Relaxed surfaces of SeTi8Ge16O47 (P1)

Miller indices refer to the conventional cell with roughly a = 10.0 Å, b = 8.9 Å, c = 11.2 Å, alpha = 89.5°, beta = 109.9°, gamma = 90.1°. A slab's termination, or an adsorbate's site, needn't be the most stable one. Unless it was free, the lattice is the bulk crystal's, which may come from another functional.

A (100) slab (32 Ge, 94 O, 2 Se and 16 Ti atoms), relaxed in r2SCAN with the first 84 atoms held:
144
Lattice="8.8809 0 0 -0.0886 11.1633 0 0 0 33.444" pbc="T T F"
O 0.634 1.13 11.892
O 0.561 6.74 11.944
O 8.267 3.932 11.987
O 8.245 9.49 11.974
O 4.674 2.026 12.231
O 2.106 3.309 12.162
O 4.419 4.778 12.165
O 4.437 7.553 12.164
O 2.029 9.015 12.228
O 4.529 10.299 12.26
O 6.96 0.564 12.376
O 6.847 6.184 12.367
Ge 3.723 3.342 12.843
Ge 5.309 0.58 12.938
Ge 5.181 6.161 12.88
Ge 3.654 8.93 12.866
Ge 0.837 1.091 13.65
Ge 0.734 6.687 13.698
Ge 8.105 9.475 13.738
Ge 8.134 3.878 13.754
O 2.513 1.115 14.138
O 2.401 6.742 14.203
O -0.001 2.438 14.368
O 6.505 3.906 14.382
O 0.122 5.23 14.404
O 8.779 8.026 14.41
O 6.477 9.518 14.369
O 0.116 10.816 14.381
O 3.836 3.357 14.607
O 5.001 6.139 14.631
O 3.81 8.942 14.617
O 5.09 0.569 14.68
Ti 3.51 1.611 15.614
Ti 3.459 7.232 15.616
Ti 5.298 4.428 15.653
Ti 5.279 9.991 15.655
O 3.718 5.525 16.597
O 3.705 11.063 16.63
O 4.969 2.702 16.685
O 4.955 8.267 16.667
O 2.206 2.085 16.759
O 2.241 7.784 16.838
O 8.446 1.15 16.938
O 0.17 3.944 16.944
O 0.166 9.52 16.947
O 6.394 4.956 17.004
O 8.446 6.753 16.972
O 6.368 10.47 17.02
Ge 0.656 2.378 17.516
Ge 8.021 5.192 17.598
Ge 0.661 7.967 17.577
Ge 7.993 10.746 17.582
Ge 3.411 5.561 18.334
Ge 5.06 8.237 18.437
Ge 3.586 10.989 18.395
Ge 5.162 2.553 18.452
O 1.779 6.019 18.816
O 2.09 0.208 19.024
O 4.931 0.896 18.963
O 4.569 6.677 19.018
O 3.895 9.4 19.004
O 6.737 2.953 19.092
O 6.631 8.526 19.143
O 0.51 2.336 19.287
O 0.448 8.048 19.342
O 8.181 10.747 19.342
Se 3.35 3.581 19.412
O 8.188 5.167 19.36
Ti 0.92 0.669 20.346
Ti 0.798 6.308 20.348
Ti 7.958 3.438 20.355
Ti 7.873 9.068 20.352
O 0.618 4.517 21.301
O 8.317 1.715 21.383
O 8.25 7.32 21.395
O 0.544 10.127 21.352
O 2.1 1.239 21.636
O 4.657 5.414 21.64
O 2.089 6.697 21.571
O 4.402 8.166 21.574
O 4.421 10.941 21.573
O 4.6 2.524 21.669
O 6.944 3.952 21.784
O 6.831 9.572 21.776
O 0.594 0.066 7.305
O 8.448 2.807 7.3
O 0.228 5.693 7.274
O 8.382 8.494 7.327
O 2.19 3.811 7.369
O 6.778 0.436 7.466
O 6.468 6.377 7.5
O 2.268 8.979 7.458
Se 3.623 0.694 7.601
Ge 0.562 4.124 7.945
Ge 8.282 1.196 7.962
Ge 8.068 6.911 7.994
Ge 0.698 9.621 7.971
Ge 3.36 2.904 8.31
O 4.823 3.875 8.32
O 3.896 6.518 8.394
O 4.924 9.147 8.446
Ge 3.438 8.207 8.538
Ge 5.453 10.86 8.503
Ge 5.341 5.541 8.557
O 8.518 1.406 9.71
O 2.37 2.565 9.741
O 0.277 4.245 9.702
O 8.413 7.033 9.736
O 0.361 9.804 9.713
O 2.37 8.006 9.911
O 6.369 5.298 9.962
O 6.385 10.792 9.983
Ti 0.97 2.789 10.85
Ti 0.938 8.372 10.922
Ti 7.848 5.582 10.957
Ti 7.861 11.14 10.964
Ge 3.712 1.156 22.227
Ge 3.693 6.731 22.187
Ge 5.18 9.548 22.232
Ge 5.309 3.966 22.296
Ge 0.821 4.465 23.101
Ge 0.744 10.056 23.148
Ge 8.103 1.678 23.175
Ge 8.043 7.253 23.188
O 8.862 0.251 23.822
O 0.11 3.039 23.799
O 2.433 4.455 23.794
O -0.038 5.823 23.777
O 0.034 8.618 23.82
O 6.523 1.668 23.94
O 3.657 6.807 23.927
O 6.46 7.229 23.935
O 2.346 10.048 23.857
O 3.73 1.178 23.966
O 5.213 3.988 24.03
O 5.114 9.559 23.974
Ti 3.833 4.687 25.041
Ti 4.948 7.504 25.035
Ti 3.792 10.286 25.037
Ti 5.027 1.912 25.06
O 4.831 0.422 26.028
O 4.001 3.195 26.007
O 4.732 6.011 26.015
O 3.976 8.794 26.01

A (100) slab (32 Ge, 94 O, 2 Se and 16 Ti atoms), relaxed in r2SCAN with the first 84 atoms held:
144
Lattice="8.8809 0 0 -0.0886 11.1633 0 0 0 33.3421" pbc="T T F"
O 3.735 2.137 11.785
O 3.722 7.675 11.818
O 4.972 4.879 11.855
O 2.134 9.861 11.947
O 4.897 10.478 11.873
O 2.257 4.397 12.026
O 0.187 0.556 12.132
O 0.182 6.132 12.135
O 8.374 8.926 12.126
O 6.411 1.569 12.192
O 8.463 3.365 12.16
O 6.385 7.082 12.208
Ge 0.584 10.153 12.703
Ge 8.037 1.804 12.786
Ge 0.678 4.579 12.765
Ge 8.01 7.358 12.77
Ge 3.428 2.173 13.522
Ge 5.077 4.849 13.625
Ge 3.602 7.602 13.583
Ge 5.09 10.329 13.64
O 1.796 2.631 14.004
O 4.586 3.289 14.206
O 3.912 6.012 14.192
O 2.018 7.983 14.212
O 4.86 8.671 14.151
O 6.647 5.138 14.331
O 6.665 10.729 14.28
O 8.205 1.779 14.548
O 0.464 4.66 14.53
O 8.198 7.359 14.53
O 0.438 10.111 14.475
Se 3.367 0.193 14.6
Ti 7.975 0.051 15.543
Ti 0.815 2.921 15.536
Ti 7.89 5.68 15.54
Ti 0.848 8.445 15.534
O 0.634 1.13 16.488
O 0.561 6.74 16.54
O 8.267 3.932 16.583
O 8.245 9.49 16.571
O 4.674 2.026 16.828
O 2.106 3.309 16.759
O 4.419 4.778 16.762
O 4.437 7.553 16.761
O 2.029 9.015 16.824
O 4.529 10.299 16.857
O 6.96 0.564 16.972
O 6.847 6.184 16.964
Ge 3.723 3.342 17.439
Ge 5.309 0.58 17.535
Ge 5.181 6.161 17.476
Ge 3.654 8.93 17.462
Ge 0.837 1.091 18.247
Ge 0.734 6.687 18.295
Ge 8.105 9.475 18.335
Ge 8.134 3.878 18.35
O 2.513 1.115 18.735
O 2.401 6.742 18.8
O -0.001 2.438 18.965
O 6.505 3.906 18.979
O 0.122 5.23 19
O 8.779 8.026 19.007
O 6.477 9.518 18.965
O 0.116 10.816 18.977
O 3.836 3.357 19.204
O 5.001 6.139 19.228
O 3.81 8.942 19.214
O 5.09 0.569 19.277
Ti 3.51 1.611 20.21
Ti 5.298 4.428 20.25
Ti 3.459 7.232 20.212
Ti 5.279 9.991 20.251
O 3.718 5.525 21.194
O 3.705 11.063 21.227
O 4.969 2.702 21.282
O 4.955 8.267 21.264
O 2.206 2.085 21.355
O 2.241 7.784 21.435
O 8.446 1.15 21.535
O 0.17 3.944 21.541
O 0.166 9.52 21.543
O 6.394 4.956 21.6
O 8.446 6.753 21.569
O 6.368 10.47 21.617
O 3.772 0.024 6.915
O 4.601 2.787 6.916
O 3.679 5.612 6.918
O 4.536 8.368 6.923
O 6.454 0.591 7.246
O 1.884 3.423 7.192
O 6.351 6.131 7.228
O 1.82 9.042 7.164
Ge 4.856 1.208 7.645
Ge 3.502 3.997 7.562
Ge 4.775 6.787 7.647
Ge 3.442 9.586 7.566
O 0.059 6.869 7.923
O 0.15 1.284 8.065
O 8.191 4.07 8.158
O 8.156 9.651 8.195
Ge 0.64 2.942 8.322
Ge 7.664 5.737 8.312
Ge 0.589 8.497 8.279
Ge 7.726 0.156 8.365
O 3.8 4.238 9.289
O 3.683 9.793 9.303
O 4.598 1.443 9.369
O 4.532 7.04 9.377
O 1.396 8.284 9.824
O 6.993 0.211 9.947
O 1.442 2.874 9.883
O 6.965 5.833 9.91
Ti 2.954 3.416 10.678
Ti 2.879 8.865 10.651
Ti 5.496 6.316 10.839
Ti 5.525 0.741 10.855
Ge 0.66 2.376 22.039
Ge 8.008 5.186 22.135
Ge 0.67 7.969 22.103
Ge 7.982 10.742 22.128
Ge 3.45 5.544 22.992
Ge 3.568 10.993 23.03
Ge 5.328 2.524 23.056
Ge 5.153 8.258 23.052
O 4.94 0.89 23.564
O 1.819 5.872 23.572
O 4.575 6.723 23.627
O 3.996 9.423 23.637
O 6.94 2.765 23.696
O 2.134 0.125 23.84
O 0.769 2.384 23.783
O 0.624 8.083 23.847
O 6.695 8.472 23.845
O 8.001 5.191 23.884
O 8.088 10.765 23.871
Se 3.793 3.686 24.316
Ti 0.621 0.332 24.936
Ti 8.375 3.12 24.876
Ti 0.458 5.98 24.884
Ti 8.2 8.755 24.941
O 0.483 4.454 25.809
O 8.583 1.668 25.9
O 8.396 7.241 25.897
O 0.306 10.034 25.934

A (110) slab (32 Ge, 94 O, 2 Se and 16 Ti atoms), relaxed in r2SCAN with the first 49 atoms held:
144
Lattice="11.1637 0 0 3.4583 12.9309 0 0 0 27.278" pbc="T T F"
O 7.034 9.033 11.306
O 5.033 2.633 11.49
O 10.609 2.607 11.459
O 4.288 9.04 11.454
O 12.562 9.116 11.492
Ge 1.015 2.517 12.196
Ge 6.59 2.506 12.274
Ge 8.432 9.014 12.33
Ge 2.85 9.03 12.431
O 3.8 0.303 12.511
O 9.379 0.264 12.496
O 5.64 6.825 12.54
O 11.225 6.82 12.52
O 1.32 4.129 12.802
O 6.785 4.126 12.915
Ti 7.347 5.849 12.96
Ti 1.805 5.854 12.963
Ti 3.4 12.304 13.001
Ti 8.934 12.279 12.969
O 8.422 10.53 13.191
O 2.879 10.571 13.246
O 1.056 1.127 13.304
O 6.507 1.076 13.33
O 8.453 7.616 13.4
O 2.859 7.612 13.466
O 9.056 5.303 13.812
O 8.547 2.36 13.926
O 3.519 5.3 13.857
O 10.685 11.769 13.949
O 5.127 11.793 13.957
Ti 2.726 0.629 14.32
Ti 8.25 0.575 14.265
O 3.197 2.391 14.261
Ti 4.603 7.083 14.326
Ti 10.166 7.068 14.308
O 5.085 8.839 14.314
O 10.697 8.817 14.311
Ge 9.018 3.828 14.78
O 6.324 6.115 14.776
O 11.889 6.081 14.766
O 7.887 12.621 14.791
O 13.497 12.679 14.776
Ge 3.591 3.933 14.98
Ge 5.141 10.414 15.066
Ge 10.738 10.391 15.064
Se 10.997 2.991 15.464
O 5.183 3.694 15.614
O 6.595 10.379 16.008
O 12.184 10.449 16.02
O 7.381 12.304 7.325
O 12.779 12.257 7.305
O 10.929 5.763 7.372
O 5.498 5.873 7.353
O 11.832 9.123 7.372
O 4.984 2.747 7.58
O 6.619 9.248 7.64
O 10.5 2.662 7.656
Ti 4.77 0.908 8.036
Ti 11.734 7.341 8.002
Ti 10.214 0.823 8.061
Ti 6.326 7.419 8.064
Ge 12.473 10.662 8.068
Ge 10.799 4.271 8.338
Ge 5.245 4.361 8.273
Ge 7.128 10.822 8.291
O 2.221 6.716 8.388
O 0.642 0.146 8.533
O 6.343 0.195 8.537
O 7.919 6.727 8.505
Se 3.353 9.808 8.71
O 8.686 10.515 9.042
O 6.703 4.21 9.252
O 12.285 4.217 9.285
O 3.906 4.586 9.384
O 9.494 4.492 9.491
O 11.426 10.977 9.459
O 9.428 0.743 9.644
O 3.971 0.83 9.608
Ge 7.994 5.332 9.595
Ge 2.391 5.398 9.565
O 6.047 11.259 9.619
Ge 4.359 11.692 9.614
Ge 9.853 11.695 9.587
O 5.502 7.347 9.654
O 11.105 7.362 9.671
O 2.243 2.243 11.012
O 7.806 2.277 11.067
Ge 3.781 1.483 11.196
Ge 9.325 1.468 11.212
O 7.852 5.999 11.214
O 2.312 6.081 11.192
O 9.51 12.21 11.244
Ge 5.645 8.007 11.253
Ge 11.217 8.051 11.263
O 9.827 9.078 11.314
O 3.93 12.221 11.255
O 7.846 0.687 16.036
Ge 6.378 4.881 16.028
O 9.602 6.969 16.039
O 2.169 0.608 16.083
O 7.903 4.066 16.093
Ge 12.063 4.911 16.083
O 4.075 7.005 16.07
O 9.374 10.437 16.117
O 3.795 10.492 16.143
Ge 7.961 11.426 16.078
Ge 13.557 11.498 16.084
O 2.543 4.366 16.294
O 6.214 5.49 17.638
Ge 7.67 1.212 17.713
O 11.738 5.558 17.657
Ge 3.788 7.606 17.699
Ge 9.346 7.598 17.664
O 7.767 8.298 17.736
O 8.03 12.157 17.656
O 13.607 12.226 17.665
Ge 2.092 1.119 17.773
O 13.362 8.287 17.765
O 6.134 1.977 17.877
O 0.61 1.937 18.1
O 3.367 2.267 18.108
O 10.582 8.771 18.075
O 8.933 2.331 18.174
O 4.997 8.792 18.153
O 11.178 12.704 18.745
O 3.87 6.226 18.806
O 9.403 6.243 18.806
O 5.644 12.631 18.82
Ge 6.545 8.573 18.974
Ge 12.101 8.587 18.955
Ge 4.841 2.123 19.059
Ge 10.388 2.137 19.152
Ti 5.455 5.517 19.244
Ti 12.767 12.028 19.23
Ti 10.988 5.55 19.269
Ti 7.261 11.988 19.252
O 12.492 10.19 19.62
O 6.985 10.154 19.663
O 5.156 3.717 19.774
O 10.696 3.755 19.822
O 6.323 7.067 19.904
O 11.851 7.106 19.921
O 4.617 0.612 19.98
O 10.101 0.617 20.04

A (1-10) slab (32 Ge, 94 O, 2 Se and 16 Ti atoms), relaxed in r2SCAN with the first 65 atoms held:
144
Lattice="11.1637 0 0 3.3172 12.9448 0 0 0 27.2255" pbc="T T F"
O 6.785 0.976 11.23
O 1.32 1.089 11.226
Ge 5.071 5.292 11.176
Ge 10.668 5.292 11.154
O 2.809 7.117 11.229
O 8.351 7.17 11.184
Ge 6.908 11.848 11.156
O 9.323 4.215 11.347
O 12.114 4.34 11.266
O 3.736 4.205 11.391
O 11.228 10.744 11.418
O 5.848 10.566 11.686
Ge 4.193 10.77 12.214
Ge 9.672 10.82 12.184
Ge 7.871 4.299 12.285
Ge 2.303 4.294 12.36
O 3.519 0.104 12.456
O 9.056 0.149 12.456
O 5.056 6.478 12.489
O 10.614 6.484 12.464
O 9.396 9.227 12.841
Ti 3.33 7.462 12.945
Ti 8.863 7.492 12.917
O 3.806 9.221 12.922
Ti 1.805 1.028 12.958
Ti 7.347 1.031 12.952
O 7.829 2.788 13.15
O 2.293 2.788 13.244
O 4.042 12.186 13.288
O 9.641 12.179 13.323
O 2.263 5.711 13.421
O 7.816 5.693 13.364
O 7.187 8.005 13.844
O 12.767 8.018 13.805
O 5.64 1.507 13.902
O 11.225 1.526 13.896
O 7.45 10.94 14.12
O 12.963 10.964 14.118
O 5.553 4.467 14.249
Ti 11.637 6.269 14.217
Ti 13.483 12.701 14.247
O 11.259 4.492 14.317
Ti 6.114 6.218 14.274
Ti 7.92 12.683 14.263
O 2.859 0.627 14.741
O 8.453 0.694 14.742
O 9.895 7.232 14.663
O 4.444 7.261 14.713
Ge 7.187 9.414 14.917
Ge 12.741 9.413 14.893
Ge 5.651 2.887 14.992
Ge 11.239 2.887 15.025
O 5.622 9.623 15.633
O 11.183 9.568 15.642
O 7.034 2.866 16.035
O 9.809 2.893 16.005
O 6.585 6.378 16.03
O 11.934 6.711 15.98
Ge 4.403 8.447 16.036
Ge 9.978 8.369 16.03
O 8.402 12.797 16.015
O 14.014 12.799 15.994
Ge 2.85 1.743 16.097
Ge 8.432 1.843 16.076
O 4.288 2.719 16.051
O 5.204 7.376 7.227
O 3.487 0.962 7.302
O 8.978 1.012 7.265
O 10.733 7.47 7.3
O 4.155 4.019 7.485
O 9.667 4.057 7.539
O 5.587 10.519 7.581
O 11.255 10.57 7.687
Ti 4.377 5.827 7.961
Ti 9.934 5.881 7.971
Ti 5.889 12.389 7.96
Ti 11.357 12.463 7.973
Ge 3.712 2.468 8.233
Ge 9.252 2.478 8.247
Ge 5.425 8.854 8.199
Ge 10.991 8.922 8.308
O 6.438 0.239 8.358
O 1.029 0.251 8.375
O 2.739 6.41 8.421
O 8.328 6.517 8.435
O 2.164 2.755 9.033
O 7.727 2.71 9.108
O 4.015 8.799 9.25
O 6.771 8.734 9.319
O 9.552 9.007 9.322
O 12.338 8.614 9.395
O 10.517 2.222 9.46
O 4.908 2.25 9.508
Ge 6.497 1.548 9.572
Ge 0.965 1.591 9.554
O 5.143 5.937 9.568
O 10.746 5.958 9.561
Ge 2.655 7.744 9.577
Ge 8.244 7.872 9.572
O 6.595 12.454 9.578
O 11.971 12.763 9.595
Se 3.114 11.132 10.252
O 8.485 11.16 10.96
Ge 12.391 11.989 11.107
O 6.503 4.309 11.221
O 1.425 2.731 16.091
O 2.855 9.241 16.06
O 8.451 9.226 16.081
Se 3.3 5.182 16.99
Ge 12.425 5.985 17.54
O 8.667 5.184 17.617
Ge 7.056 5.802 17.642
O 2.785 1.109 17.708
O 8.334 1.138 17.652
O 10.006 7.851 17.68
O 4.573 7.978 17.689
Ge 8.63 12.199 17.662
Ge 14.207 12.211 17.659
O 10.179 11.453 17.811
O 4.581 11.447 17.882
O 11.354 4.691 18.047
O 7.367 11.065 18.08
O 12.946 11.071 18.079
O 6.048 4.525 18.3
O 5.241 0.656 18.749
O 10.786 0.69 18.713
O 6.96 7.213 18.712
O 12.397 7.273 18.757
Ge 9.819 4.821 18.905
Ge 4.43 4.752 18.998
Ge 5.899 11.257 19.04
Ge 11.457 11.266 19.009
Ti 3.66 1.322 19.249
Ti 9.193 1.353 19.199
Ti 5.386 7.877 19.253
Ti 10.796 7.888 19.267
O 9.424 3.214 19.547
O 3.938 3.175 19.662
O 5.619 9.678 19.793
O 11.086 9.7 19.754
O 4.581 6.282 19.915
O 10.007 6.285 19.913
O 6.167 12.735 20.003
O 11.708 12.758 19.954
